Relaxed point defects in Sn4ZrGa2O13 (P2/m)

Each is one defect in a periodic cell, named by the atoms that it adds and removes. Nearby atoms may have rearranged, and its site needn't be the most stable one. Unless it was free, the lattice is the bulk crystal's, which may come from another functional.

One interstitial Sn atom (Ga24O156Sn49Zr12, charge +2), loosely relaxed in r2SCAN:
241
Lattice="0 9.5423 0 -1.4825 0 10.5991 28.6238 0 0.1772" pbc="T T T"
O 21.639 0.019 0.152
O 21.635 3.161 0.152
O 21.657 6.361 0.169
O 26.616 1.59 0.586
O 26.611 4.776 0.593
O 26.611 7.946 0.593
O 12.516 1.592 0.796
Sn 25.349 3.183 0.812
O 12.498 4.778 0.786
Sn 25.329 6.361 0.814
O 12.497 7.948 0.786
Sn 25.349 9.538 0.812
O 24.033 1.589 1.02
O 24.011 4.762 1.021
O 24.012 7.958 1.022
O 0.229 3.18 1.291
O 0.232 6.361 1.291
O 0.229 9.541 1.291
O 3.631 -0.001 1.389
Sn 22.057 1.59 1.436
O 3.631 3.181 1.389
Sn 22.018 4.765 1.429
O 3.629 6.361 1.389
O 17.665 6.362 1.434
Sn 22.017 7.957 1.429
O 17.609 0.137 1.48
O 17.61 3.048 1.485
O 14.87 3.294 1.547
Zr 16.306 4.788 1.514
Zr 16.308 7.939 1.513
O 14.87 9.43 1.548
O 14.975 6.364 1.566
Zr 15.876 1.591 1.774
O 8.504 1.591 1.862
O 19.959 1.59 1.946
O 8.517 4.772 1.881
O 8.516 7.953 1.881
O 19.981 4.758 1.952
O 19.981 7.967 1.953
Sn 7.164 3.183 2.063
Zr 12.808 3.205 2.06
Sn 7.17 6.362 2.064
Zr 12.914 6.363 2.05
Sn 7.163 9.541 2.063
Zr 12.808 9.52 2.06
O 5.882 1.591 2.219
O 5.884 4.773 2.22
O 5.884 7.95 2.221
Ga 19.191 3.207 2.545
Ga 19.213 6.362 2.472
Ga 19.187 9.517 2.543
O 10.832 0.012 2.648
O 10.832 3.171 2.648
O 10.875 6.363 2.619
O 22.17 0.006 2.731
Sn 3.88 1.59 2.678
O 22.168 3.174 2.732
Sn 3.88 4.771 2.677
O 22.169 6.361 2.728
Sn 3.88 7.951 2.678
O 25.634 0 2.846
O 25.634 3.179 2.847
O 25.628 6.361 2.847
Ga 9.919 1.591 3.03
Ga 9.969 4.789 3.017
Ga 9.97 7.936 3.017
O 1.871 1.59 3.082
O 1.871 4.771 3.083
O 1.871 7.952 3.083
Sn 0.581 -0.001 3.325
O 13.433 1.592 3.288
Sn 0.581 3.181 3.325
Sn 0.581 6.361 3.325
O 13.219 4.776 3.362
O 13.219 7.95 3.363
O 16.617 4.76 3.522
O 16.618 7.965 3.521
O 16.511 1.591 3.611
O 27.914 1.59 3.747
O 27.913 4.771 3.746
O 27.913 7.951 3.745
O 4.194 0 3.961
O 7.642 0.006 4.05
O 4.193 3.181 3.961
O 7.642 3.176 4.05
O 4.192 6.361 3.961
Sn 25.888 1.589 4.144
Sn 25.887 4.771 4.143
O 7.639 6.362 4.053
Sn 25.887 7.951 4.143
O 18.816 0.004 4.318
O 18.816 3.177 4.319
O 18.826 6.362 4.286
O 23.843 1.59 4.518
O 23.842 4.769 4.512
O 23.842 7.952 4.512
Ga 16.791 3.217 4.732
Ga 16.793 6.362 4.7
Ga 16.791 9.506 4.732
Sn 22.555 3.183 4.792
Sn 22.551 6.36 4.783
Sn 22.555 9.539 4.792
O 9.793 1.591 4.874
O 21.238 1.589 4.941
O 9.802 4.773 4.864
O 9.802 7.952 4.864
O 21.233 4.772 4.952
O 21.233 7.949 4.952
Ga 7.775 1.591 5.23
Ga 7.783 4.77 5.221
O 14.931 6.363 5.214
Ga 7.783 7.954 5.221
O 1.015 -0.001 5.343
O 1.015 3.18 5.343
O 14.94 3.199 5.26
O 1.016 6.361 5.342
O 14.94 9.526 5.259
Sn 13.621 1.592 5.378
O 26.141 3.18 5.425
Sn 13.584 4.776 5.391
O 26.141 6.361 5.425
Sn 13.584 7.95 5.392
O 26.142 9.541 5.425
O 12.28 0.022 5.532
O 12.28 3.161 5.532
Ga 19.437 1.59 5.573
Ga 19.415 4.787 5.575
O 12.273 6.362 5.581
Ga 19.415 7.936 5.575
O 5.94 1.591 5.796
O 5.944 4.771 5.792
O 5.944 7.953 5.792
O 17.41 1.59 5.883
Sn 4.625 0 5.977
Sn 4.624 3.181 5.977
O 17.39 4.769 5.954
Sn 4.627 6.362 5.976
O 17.389 7.955 5.953
Ga 10.397 0.007 6.082
Ga 10.397 3.177 6.082
Ga 10.392 6.363 6.087
O 3.325 1.59 6.234
O 3.326 4.771 6.235
O 3.326 7.951 6.235
O 8.353 -0.001 6.504
O 8.353 3.184 6.504
O 8.359 6.363 6.504
Sn 1.295 1.59 6.624
Sn 1.295 4.771 6.623
Sn 1.295 7.951 6.623
O 19.615 3.191 6.692
O 19.579 6.361 6.723
O 19.615 9.531 6.691
O 22.958 3.181 6.813
O 22.971 6.361 6.803
O 22.957 9.541 6.813
O -0.744 1.59 7.018
O -0.744 4.772 7.016
O -0.744 7.95 7.017
O 10.636 1.592 7.247
O 10.649 4.763 7.238
O 10.65 7.964 7.238
O 13.987 1.59 7.444
Sn 26.603 3.182 7.441
O 13.947 4.768 7.44
Sn 26.598 6.361 7.441
O 13.948 7.957 7.441
Sn 26.603 9.54 7.441
Ga 17.156 1.589 7.663
O 25.304 1.589 7.67
O 25.299 4.769 7.672
O 25.299 7.952 7.672
Ga 17.152 4.769 7.802
Ga 17.152 7.955 7.802
O 1.512 -0.001 7.921
O 1.512 3.181 7.921
O 1.512 6.361 7.921
O 4.942 0 8.032
O 4.943 3.181 8.032
O 4.94 6.362 8.031
Sn 23.317 1.59 8.093
Sn 23.306 4.775 8.09
Sn 23.305 7.946 8.09
O 16.309 0.029 8.228
O 16.308 3.152 8.227
O 16.294 6.362 8.189
Ga 7.935 3.186 8.313
Ga 7.937 6.363 8.313
Ga 7.935 9.54 8.313
O 21.322 1.59 8.581
O 21.303 4.792 8.583
O 21.303 7.93 8.582
O 18.717 1.589 8.713
Zr 14.181 3.194 8.735
Sn 20.059 3.193 8.668
Sn 19.987 6.361 8.714
Zr 14.183 9.532 8.737
Sn 20.059 9.528 8.668
O 7.134 1.592 8.799
O 7.13 4.775 8.8
Zr 14.237 6.362 8.753
O 7.13 7.951 8.801
O 18.661 4.749 8.873
O 18.662 7.972 8.873
O 12.214 0.014 9.239
O 12.213 3.17 9.238
Zr 10.851 4.777 9.243
O 12.229 6.363 9.243
Zr 10.852 7.948 9.243
Sn 5.12 1.591 9.333
Zr 10.817 1.591 9.254
O 9.5 3.19 9.328
Sn 5.117 4.773 9.332
O 9.512 6.363 9.308
Sn 5.117 7.951 9.332
O 9.5 9.535 9.328
O 23.536 3.184 9.38
O 23.541 6.361 9.381
O 23.536 9.537 9.38
O 26.91 3.181 9.481
O 26.911 6.36 9.48
O 26.91 9.541 9.481
O 3.122 1.59 9.737
O 3.121 4.772 9.737
O 3.121 7.951 9.737
Sn 1.82 -0.001 9.957
Sn 1.82 3.181 9.957
O 14.691 4.754 10
Sn 1.817 6.361 9.958
O 14.691 7.97 9.999
O 14.685 1.594 10.116
O 0.539 1.59 10.181
O 0.537 4.769 10.181
O 0.537 7.952 10.181
Sn -1.47 1.589 10.596
Sn 16.999 1.601 10.575
O 5.453 3.183 10.607
Sn -1.474 4.771 10.597
O 5.453 6.362 10.608
Sn -1.474 7.95 10.597
O 5.452 9.541 10.607

One interstitial Sn atom (Ga24O156Sn49Zr12, charge +3, atomic moments summing to 0.9 μB), loosely relaxed in r2SCAN:
241
Lattice="0 9.5423 0 -1.4825 0 10.5991 28.6238 0 0.1772" pbc="T T T"
Sn 10.246 1.591 0.202
O 21.692 3.181 0.171
O 21.692 6.36 0.17
O 21.692 9.54 0.171
O 26.613 1.59 0.59
O 26.614 4.77 0.59
O 26.614 7.953 0.59
O 12.373 1.589 0.673
Sn 25.33 -0.001 0.815
Sn 25.33 3.181 0.815
O 12.445 4.753 0.813
Sn 25.333 6.361 0.815
O 12.446 7.97 0.813
O 24.028 1.59 1.038
O 24.03 4.771 1.038
O 24.029 7.951 1.038
O 0.25 -0.001 1.28
O 0.25 3.181 1.28
O 0.246 6.361 1.282
O 3.658 0 1.368
Sn 22.032 1.589 1.445
O 3.658 3.181 1.368
Sn 22.035 4.771 1.445
O 3.64 6.362 1.368
Sn 22.035 7.95 1.445
O 17.634 3.193 1.481
O 17.619 6.361 1.501
O 17.634 9.528 1.481
O 14.911 0.02 1.558
Zr 16.336 1.589 1.551
O 14.911 3.158 1.557
Zr 16.287 4.776 1.567
O 14.899 6.36 1.572
Zr 16.287 7.944 1.568
O 8.557 1.591 1.86
O 8.503 4.757 1.864
O 8.503 7.967 1.864
O 20.007 1.588 1.978
O 20.013 4.773 1.977
Sn 7.167 6.362 2.032
Zr 12.898 6.361 2.05
O 20.013 7.946 1.977
Sn 7.111 3.207 2.059
Zr 12.967 3.198 2.086
Sn 7.111 9.516 2.059
Zr 12.966 9.523 2.086
O 5.89 1.59 2.197
O 5.866 4.791 2.199
O 5.866 7.932 2.199
O 10.806 0.041 2.511
O 10.805 3.138 2.509
Ga 19.223 3.184 2.477
Ga 19.218 6.359 2.475
Ga 19.223 9.535 2.477
O 10.844 6.361 2.615
Sn 3.849 1.59 2.659
O 22.199 3.18 2.744
Sn 3.847 4.775 2.661
O 22.205 6.36 2.745
Sn 3.847 7.948 2.662
O 22.2 9.541 2.744
O 25.643 0 2.85
O 25.643 3.18 2.85
O 25.643 6.361 2.85
Ga 9.982 4.764 2.978
Ga 9.982 7.957 2.978
O 1.862 1.591 3.078
Ga 9.978 1.589 3.139
O 1.861 4.77 3.077
O 1.86 7.954 3.077
Sn 0.553 0 3.317
Sn 0.553 3.181 3.317
Sn 0.554 6.361 3.318
O 13.127 1.59 3.368
O 13.166 4.76 3.375
O 13.166 7.963 3.375
O 16.481 1.589 3.554
O 16.461 4.756 3.566
O 16.461 7.965 3.567
O 27.905 1.59 3.752
O 27.905 4.771 3.753
O 27.905 7.952 3.753
O 4.208 0.002 3.936
O 4.208 3.179 3.936
O 4.188 6.362 3.946
O 7.639 0.021 4.017
O 7.639 3.159 4.017
O 7.619 6.361 4.02
Sn 25.86 1.59 4.146
Sn 25.86 4.771 4.146
Sn 25.86 7.952 4.146
O 18.783 3.182 4.28
O 18.771 6.36 4.278
O 18.783 9.539 4.28
O 23.829 1.59 4.539
O 23.827 4.772 4.539
O 23.827 7.951 4.539
Ga 16.749 0.006 4.716
Ga 16.749 3.173 4.716
Ga 16.751 6.36 4.711
Sn 22.53 3.181 4.799
O 9.769 4.757 4.836
Sn 22.526 6.361 4.8
O 9.769 7.965 4.837
Sn 22.53 9.541 4.799
O 9.762 1.59 4.915
O 21.212 1.589 4.978
O 21.206 4.77 4.982
O 21.206 7.951 4.982
Ga 7.721 1.59 5.202
Ga 7.744 4.782 5.17
O 14.856 6.361 5.223
Ga 7.744 7.94 5.17
O 1.038 0 5.33
O 14.851 0.026 5.284
O 1.038 3.181 5.33
O 14.851 3.153 5.284
O 1.039 6.362 5.331
O 26.147 0 5.425
Sn 13.511 1.59 5.445
O 26.146 3.181 5.425
Sn 13.555 4.772 5.426
O 26.147 6.361 5.424
Sn 13.555 7.949 5.427
Ga 19.386 1.59 5.555
O 12.193 3.197 5.556
Ga 19.375 4.768 5.563
O 12.202 6.361 5.614
Ga 19.375 7.953 5.563
O 12.192 9.525 5.556
O 5.923 1.591 5.783
O 5.935 4.766 5.766
O 5.935 7.958 5.766
O 17.349 1.59 5.914
O 17.337 4.771 5.926
O 17.337 7.951 5.926
Sn 4.601 -0.001 5.955
Sn 4.601 3.182 5.955
Sn 4.613 6.362 5.956
Ga 10.344 3.22 6.063
Ga 10.343 6.362 6.101
Ga 10.344 9.503 6.063
O 3.327 1.59 6.251
O 3.333 4.77 6.255
O 3.333 7.953 6.255
O 8.311 0.016 6.46
O 8.311 3.164 6.46
O 8.328 6.361 6.479
Sn 1.267 1.59 6.613
Sn 1.271 4.771 6.614
Sn 1.271 7.952 6.614
O 19.509 0.004 6.729
O 19.508 3.175 6.729
O 19.51 6.361 6.725
O 22.959 -0.001 6.814
O 22.959 3.181 6.814
O 22.96 6.361 6.814
O -0.752 1.591 7.017
O -0.75 4.771 7.018
O -0.75 7.952 7.018
O 10.58 1.591 7.207
O 10.493 4.739 7.3
O 10.492 7.985 7.3
Sn 26.575 -0.001 7.439
Sn 26.574 3.181 7.439
Sn 26.575 6.361 7.439
O 13.913 4.772 7.452
O 13.914 7.949 7.452
O 13.621 1.589 7.556
O 25.288 1.59 7.688
O 25.288 4.771 7.686
O 25.288 7.951 7.686
Ga 17.236 1.589 7.757
Ga 17.185 4.788 7.773
Ga 17.185 7.933 7.773
O 1.541 0.001 7.907
O 1.541 3.18 7.906
O 1.545 6.361 7.906
O 5.054 0.017 8.012
O 5.053 3.165 8.012
O 5.026 6.362 8.007
O 16.308 0.012 8.141
Sn 23.278 1.59 8.095
O 16.307 3.167 8.141
Sn 23.277 4.771 8.095
Sn 23.277 7.951 8.095
Ga 7.949 3.209 8.238
O 16.267 6.36 8.176
Ga 7.949 9.514 8.239
Ga 7.946 6.362 8.297
O 21.272 1.59 8.557
O 21.269 4.773 8.556
O 21.269 7.949 8.556
Sn 19.997 3.182 8.715
Sn 19.989 6.361 8.714
Sn 19.997 9.539 8.715
Zr 14.349 3.207 8.754
O 7.18 4.762 8.827
Zr 14.243 6.361 8.755
O 7.18 7.96 8.828
Zr 14.349 9.515 8.755
O 7.242 1.59 8.949
O 18.649 1.589 8.916
O 18.636 4.77 8.899
O 18.636 7.951 8.898
Zr 11.327 1.59 8.996
O 12.16 6.361 9.244
Sn 5.081 1.591 9.323
O 12.268 3.306 9.276
Sn 5.129 4.771 9.312
Zr 10.838 4.797 9.306
Zr 10.838 7.926 9.306
Sn 5.129 7.953 9.312
O 12.268 9.416 9.276
O 23.523 -0.001 9.383
O 9.496 0.155 9.383
O 9.496 3.026 9.383
O 23.523 3.181 9.384
O 9.474 6.362 9.373
O 23.524 6.361 9.383
O 26.931 -0.001 9.473
O 26.931 3.181 9.473
O 26.928 6.361 9.473
O 3.119 1.591 9.725
O 3.145 4.762 9.718
O 3.145 7.962 9.718
Sn 1.798 3.184 9.941
Sn 1.822 6.362 9.937
Sn 1.798 9.539 9.941
O 14.63 1.59 10.008
O 14.639 4.775 10.02
O 14.639 7.946 10.021
O 0.541 1.59 10.18
O 0.548 4.777 10.176
O 0.548 7.946 10.176
O 5.504 0.014 10.595
O 5.504 3.168 10.595
O 5.482 6.362 10.582
Sn 27.135 1.59 10.766
Sn 27.139 4.772 10.766
Sn 27.139 7.951 10.766

O in place of one Ga atom (Ga23O157Sn48Zr12, charge +1), loosely relaxed in r2SCAN:
240
Lattice="0 9.5423 0 -1.4825 0 10.5991 28.6238 0 0.1772" pbc="T T T"
O 21.681 -0.001 0.174
Sn 28.619 1.591 0.179
O 21.68 3.18 0.175
Sn 28.62 4.772 0.18
O 21.68 6.361 0.175
Sn 28.619 7.953 0.179
O 26.607 1.591 0.6
O 26.607 4.772 0.6
O 26.607 7.952 0.6
O 12.552 4.769 0.692
Sn 25.329 0 0.821
Sn 25.329 3.181 0.821
Sn 25.329 6.361 0.821
O 12.5 1.523 0.859
O 12.502 8.019 0.858
O 24.024 1.59 1.032
O 24.023 4.771 1.033
O 24.024 7.951 1.032
O 0.23 0.001 1.293
O 0.229 3.181 1.294
O 0.229 6.363 1.294
O 3.595 0.001 1.389
Sn 22.031 1.589 1.448
O 3.603 3.178 1.387
Sn 22.029 4.771 1.449
O 3.603 6.366 1.387
Sn 22.031 7.952 1.448
O 14.941 3.195 1.544
O 17.65 3.168 1.461
Zr 16.326 4.77 1.535
O 14.941 6.344 1.542
O 17.649 6.373 1.462
O 17.629 9.541 1.472
O 14.913 0 1.628
Zr 16.274 1.587 1.566
Zr 16.271 7.954 1.566
O 8.458 4.772 1.844
O 8.496 1.607 1.878
O 8.495 7.938 1.878
O 20.022 1.586 1.993
Zr 12.936 3.21 2.015
O 20.019 4.77 1.992
Zr 12.935 6.332 2.013
O 20.023 7.954 1.993
Sn 7.164 0.001 2.054
Sn 7.119 3.176 2.062
Sn 7.119 6.368 2.062
O 5.854 1.574 2.183
O 5.839 4.772 2.175
O 5.854 7.97 2.183
Zr 12.938 -0.001 2.322
O 10.875 3.177 2.499
Ga 19.209 3.176 2.47
O 10.875 6.367 2.495
Ga 19.209 6.364 2.469
Ga 19.201 9.541 2.463
O 10.858 0 2.649
O 22.23 -0.001 2.743
Sn 3.861 1.589 2.677
O 22.225 3.18 2.743
Sn 3.851 4.772 2.671
O 22.225 6.361 2.743
Sn 3.86 7.955 2.677
Ga 10.002 4.772 2.813
O 25.631 0 2.856
O 25.631 3.181 2.857
O 25.631 6.362 2.856
Ga 9.972 1.606 2.993
Ga 9.972 7.937 2.991
O 1.855 1.592 3.094
O 1.85 4.772 3.09
O 1.855 7.953 3.094
Sn 0.563 0.001 3.329
Sn 0.561 3.18 3.33
Sn 0.561 6.363 3.33
O 13.297 1.688 3.378
O 13.177 4.772 3.357
O 13.298 7.852 3.376
O 16.55 4.769 3.545
O 16.543 1.606 3.563
O 16.541 7.933 3.564
O 27.897 1.59 3.748
O 27.897 4.772 3.75
O 27.897 7.953 3.748
O 4.177 0.001 3.958
O 7.637 0.001 4.027
O 4.169 3.184 3.954
O 4.168 6.36 3.954
O 7.463 3.19 4.059
O 7.461 6.353 4.06
Sn 25.869 1.59 4.152
Sn 25.869 4.772 4.153
Sn 25.869 7.952 4.152
O 18.817 3.18 4.286
O 18.816 6.359 4.286
O 18.808 9.541 4.281
O 23.839 1.59 4.55
O 23.839 4.771 4.549
O 23.839 7.952 4.549
Ga 16.797 3.191 4.709
O 9.733 4.772 4.669
Ga 16.797 6.347 4.708
Ga 16.819 9.541 4.706
Sn 22.538 0 4.8
O 9.71 1.818 4.788
Sn 22.54 3.18 4.799
Sn 22.54 6.362 4.799
O 9.709 7.723 4.785
O 21.226 1.59 4.974
O 21.229 4.771 4.974
O 21.225 7.951 4.974
Ga 7.65 4.772 5.135
O 14.964 -0.001 5.233
Ga 7.783 1.561 5.221
Ga 7.783 7.982 5.222
O 0.987 0.001 5.347
O 0.989 3.18 5.347
O 14.915 3.216 5.263
O 14.916 6.323 5.264
O 0.989 6.363 5.347
O 12.392 9.54 5.343
O 26.138 0 5.433
Sn 13.649 1.613 5.419
O 26.139 3.181 5.433
Sn 13.545 4.769 5.413
O 26.139 6.362 5.433
Sn 13.651 7.926 5.418
Ga 19.402 1.595 5.574
O 12.225 3.157 5.58
Ga 19.406 4.77 5.569
O 12.227 6.384 5.58
Ga 19.402 7.946 5.575
O 5.909 1.603 5.784
Ga 10.306 3.289 5.791
O 5.89 4.772 5.842
Ga 10.307 6.256 5.794
O 5.909 7.942 5.785
O 17.383 1.594 5.947
O 17.385 4.77 5.937
O 17.383 7.946 5.947
Sn 4.623 0.001 5.975
Sn 4.588 3.175 5.974
Sn 4.588 6.369 5.974
O 3.296 1.582 6.236
O 3.289 4.772 6.229
O 3.296 7.962 6.236
O 8.131 0 6.488
O 8.364 3.196 6.482
O 8.364 6.35 6.483
O 10.65 9.537 6.53
Sn 1.266 1.589 6.627
Sn 1.263 4.772 6.627
Sn 1.266 7.954 6.627
O 19.565 -0.001 6.719
O 19.568 3.183 6.722
O 19.567 6.358 6.722
O 22.952 0 6.82
O 22.951 3.181 6.82
O 22.952 6.361 6.82
O -0.767 1.591 7.032
O -0.768 4.772 7.031
O -0.767 7.953 7.032
O 10.597 4.772 7.09
O 10.781 1.128 7.232
O 10.778 8.397 7.231
O 13.915 1.569 7.446
O 13.916 7.969 7.445
Sn 26.57 0.001 7.451
Sn 26.569 3.181 7.452
O 13.863 4.769 7.452
Sn 26.569 6.362 7.452
O 25.274 1.59 7.686
O 25.274 4.771 7.686
O 25.274 7.952 7.686
Ga 17.154 1.583 7.791
Ga 17.16 4.768 7.78
Ga 17.154 7.954 7.791
O 1.497 0.001 7.924
O 1.499 3.181 7.922
O 1.499 6.363 7.922
O 4.938 0.001 8.036
O 4.921 3.183 8.033
O 4.921 6.362 8.033
Sn 23.269 1.59 8.102
Sn 23.269 4.771 8.102
Sn 23.269 7.952 8.102
O 16.274 3.179 8.169
O 16.274 6.357 8.17
O 16.276 9.54 8.196
Ga 7.876 0.001 8.292
Ga 7.919 3.186 8.274
Ga 7.919 6.359 8.274
O 21.269 1.59 8.579
O 21.269 4.771 8.581
O 21.269 7.952 8.578
Sn 19.983 -0.001 8.714
Zr 14.251 3.174 8.747
Sn 19.984 3.18 8.716
Zr 14.251 6.365 8.747
Sn 19.983 6.36 8.716
O 7.127 1.61 8.822
O 7.139 4.772 8.814
O 7.127 7.934 8.823
Zr 14.242 9.54 8.783
O 18.636 1.59 8.889
O 18.634 4.77 8.888
O 18.636 7.95 8.889
Zr 10.913 4.77 9.076
O 9.551 3.138 9.183
O 12.179 3.118 9.157
O 9.552 6.402 9.184
O 12.181 6.42 9.159
O 12.207 -0.001 9.314
Sn 5.103 1.594 9.332
Sn 5.105 4.772 9.33
Sn 5.103 7.95 9.332
O 9.478 9.54 9.299
O 23.522 0 9.389
O 23.521 3.181 9.389
O 23.521 6.362 9.389
O 26.899 0.001 9.487
Zr 10.858 1.564 9.487
O 26.899 3.182 9.487
O 26.899 6.362 9.487
Zr 10.86 7.974 9.485
O 3.108 1.589 9.74
O 3.107 4.772 9.737
O 3.108 7.956 9.74
Sn 1.801 0.001 9.958
O 14.619 1.597 10.023
Sn 1.805 3.181 9.956
O 14.611 4.769 10
Sn 1.805 6.363 9.956
O 14.619 7.942 10.023
O 0.522 1.592 10.175
O 0.524 4.772 10.178
O 0.522 7.951 10.175
O 5.461 0.001 10.598
O 5.434 3.182 10.603
O 5.434 6.362 10.603

O in place of one Ga atom (Ga23O157Sn48Zr12, charge -1), loosely relaxed in r2SCAN:
240
Lattice="0 9.5423 0 -1.4825 0 10.5991 28.6238 0 0.1772" pbc="T T T"
O 21.677 0.002 0.169
O 21.677 3.183 0.169
O 21.677 6.364 0.17
O 26.619 1.6 0.594
O 26.616 4.783 0.594
O 26.616 7.961 0.595
Sn 25.332 0.01 0.81
O 12.62 1.621 0.812
Sn 25.333 3.189 0.81
O 12.53 4.754 0.815
Sn 25.329 6.37 0.811
O 12.607 7.9 0.808
O 24.029 1.599 1.017
O 24.028 4.778 1.017
O 24.028 7.96 1.017
O 0.235 0.014 1.288
O 0.232 3.193 1.289
O 0.24 6.374 1.286
O 3.606 0.013 1.394
Sn 22.027 1.592 1.44
O 3.612 3.194 1.391
O 17.677 3.165 1.439
Sn 22.025 4.773 1.441
O 3.594 6.38 1.391
O 17.678 6.361 1.439
Sn 22.026 7.955 1.441
O 17.669 9.536 1.447
Zr 16.294 1.582 1.53
Zr 16.32 4.762 1.526
Zr 16.301 7.945 1.528
O 14.978 3.184 1.613
O 14.98 6.343 1.61
O 14.968 9.531 1.595
O 8.506 1.591 1.929
O 8.525 4.769 1.885
O 8.521 7.966 1.928
O 20.041 1.586 2.022
Sn 7.167 3.193 2.05
O 20.038 4.768 2.022
Sn 7.192 6.37 2.036
O 20.04 7.951 2.022
Zr 12.927 9.531 2.014
Sn 7.178 0.005 2.083
Zr 12.949 3.169 2.087
Zr 12.953 6.344 2.074
O 5.877 1.593 2.211
O 5.875 4.8 2.174
O 5.882 7.952 2.202
Ga 19.195 3.175 2.48
Ga 19.197 6.36 2.481
Ga 19.192 9.54 2.48
O 10.876 3.144 2.628
O 10.878 6.346 2.603
O 10.882 9.537 2.606
O 22.269 0.003 2.729
Sn 3.882 1.604 2.681
O 22.266 3.183 2.73
Sn 3.882 4.785 2.669
O 22.265 6.364 2.73
Sn 3.884 7.965 2.678
O 25.64 0.01 2.846
O 25.641 3.191 2.846
O 25.639 6.372 2.846
Ga 10.004 1.565 3.034
Ga 10.025 4.748 2.991
Ga 10.038 7.941 3.006
O 1.863 1.606 3.089
O 1.863 4.782 3.087
O 1.864 7.967 3.092
Sn 0.573 0.013 3.325
Sn 0.572 3.194 3.325
Sn 0.575 6.375 3.323
O 13.231 1.56 3.379
O 13.229 4.758 3.398
O 13.222 7.955 3.374
O 16.588 1.582 3.548
O 16.604 4.762 3.546
O 16.589 7.943 3.547
O 27.902 1.603 3.736
O 27.901 4.785 3.733
O 27.901 7.964 3.73
O 4.159 6.368 3.948
O 4.174 0.013 3.958
O 4.182 3.199 3.956
O 7.547 3.191 4.045
O 7.567 6.327 4.031
O 7.551 0 4.115
Sn 25.872 1.601 4.144
Sn 25.872 4.782 4.144
Sn 25.872 7.962 4.144
O 18.829 3.176 4.298
O 18.829 6.359 4.298
O 18.827 9.539 4.298
O 23.85 1.597 4.553
O 23.849 4.777 4.553
O 23.85 7.958 4.553
Ga 16.771 3.173 4.703
Ga 16.771 6.352 4.702
Ga 16.774 9.534 4.702
Sn 22.535 0.005 4.789
Sn 22.534 3.185 4.79
O 9.788 4.727 4.831
Sn 22.534 6.366 4.79
O 9.766 7.944 4.842
O 9.712 1.512 4.884
O 21.234 1.593 4.958
O 21.233 4.775 4.957
O 21.233 7.956 4.957
Ga 7.716 1.638 5.203
O 14.912 3.172 5.227
Ga 7.775 4.748 5.209
O 14.917 6.343 5.229
Ga 7.737 7.876 5.176
O 14.923 9.529 5.236
O 0.965 0.015 5.347
O 0.969 3.197 5.347
O 0.964 6.377 5.346
O 26.15 0.011 5.424
Sn 13.586 1.573 5.401
O 26.15 3.192 5.424
Sn 13.574 4.753 5.42
O 26.149 6.372 5.425
Sn 13.59 7.937 5.398
Ga 19.385 1.591 5.57
O 12.238 3.148 5.584
Ga 19.385 4.77 5.57
O 12.253 6.347 5.556
Ga 19.385 7.951 5.57
O 12.261 9.525 5.581
O 5.869 7.937 5.715
O 5.894 1.61 5.804
O 5.902 4.779 5.791
Sn 4.61 0.007 5.983
O 17.389 1.59 5.957
Sn 4.587 3.198 5.99
O 17.389 4.766 5.959
Sn 4.59 6.367 5.966
O 17.39 7.945 5.957
Ga 10.373 3.144 6.133
Ga 10.4 6.33 6.084
Ga 10.414 9.488 6.124
O 3.278 1.601 6.182
O 3.271 4.795 6.2
O 3.275 7.961 6.204
O 8.359 6.29 6.422
O 8.32 3.162 6.476
Sn 1.271 1.606 6.626
Sn 1.259 4.788 6.626
Sn 1.265 7.968 6.625
O 8.185 9.287 6.58
O 19.618 0 6.706
O 19.621 3.181 6.707
O 19.62 6.361 6.707
O 22.954 0.006 6.813
O 22.954 3.187 6.813
O 22.954 6.368 6.813
O -0.768 1.605 7.032
O -0.774 4.783 7.032
O -0.772 7.965 7.03
O 10.594 4.756 7.248
O 10.608 7.913 7.241
O 10.516 1.527 7.26
Sn 26.568 0.012 7.446
O 13.957 1.591 7.427
Sn 26.565 3.191 7.446
O 13.921 4.763 7.442
Sn 26.564 6.374 7.446
O 13.951 7.932 7.427
O 25.269 1.6 7.674
O 25.269 4.782 7.677
O 25.27 7.963 7.679
Ga 17.094 1.587 7.8
Ga 17.096 4.767 7.803
Ga 17.095 7.946 7.8
O 1.492 0.017 7.923
O 1.501 3.199 7.921
O 1.48 6.378 7.923
O 4.773 0.024 8.034
O 4.778 3.227 8.038
O 4.879 6.401 8.03
O 8.076 8.929 8.011
Sn 23.257 1.597 8.095
Sn 23.257 4.778 8.095
Sn 23.257 7.959 8.095
O 16.26 3.178 8.208
Ga 8.005 6.266 8.229
O 16.258 6.356 8.209
O 16.262 9.537 8.201
Ga 7.917 3.109 8.32
O 7.054 7.903 8.282
O 21.27 1.593 8.595
O 21.27 4.774 8.596
O 21.27 7.955 8.595
Sn 19.963 0.002 8.703
Sn 19.965 3.182 8.704
O 7.086 4.755 8.71
Sn 19.965 6.363 8.704
Zr 14.161 9.535 8.747
O 7.064 1.655 8.84
Zr 14.167 3.168 8.767
Zr 14.163 6.358 8.767
O 18.629 1.591 8.866
O 18.63 4.771 8.868
O 18.629 7.951 8.867
O 12.178 0.001 9.151
O 12.183 3.168 9.227
O 12.18 6.367 9.243
Zr 10.715 1.549 9.309
Sn 5.175 1.617 9.315
O 9.474 3.225 9.327
Sn 5.121 4.8 9.314
Zr 10.871 4.76 9.278
O 9.444 6.338 9.347
Sn 5.1 8.012 9.296
Zr 10.734 8 9.286
O 23.536 0.007 9.379
O 23.537 3.187 9.378
O 23.536 6.369 9.379
O 26.899 0.015 9.481
O 26.897 3.192 9.481
O 26.905 6.373 9.481
O 9.618 0 9.734
O 3.14 1.605 9.76
O 3.117 4.819 9.757
O 3.108 7.959 9.757
Sn 1.837 0.025 9.956
O 14.614 1.577 10.018
Sn 1.854 3.197 9.953
O 14.623 4.763 10.018
Sn 1.8 6.382 9.96
O 14.613 7.95 10.016
O 0.541 1.613 10.173
O 0.533 4.775 10.174
O 0.527 7.98 10.172
Sn -1.468 1.604 10.594
O 5.384 3.237 10.625
Sn -1.474 4.781 10.595
O 5.544 6.424 10.555
Sn -1.477 7.966 10.595
O 5.441 9.531 10.614
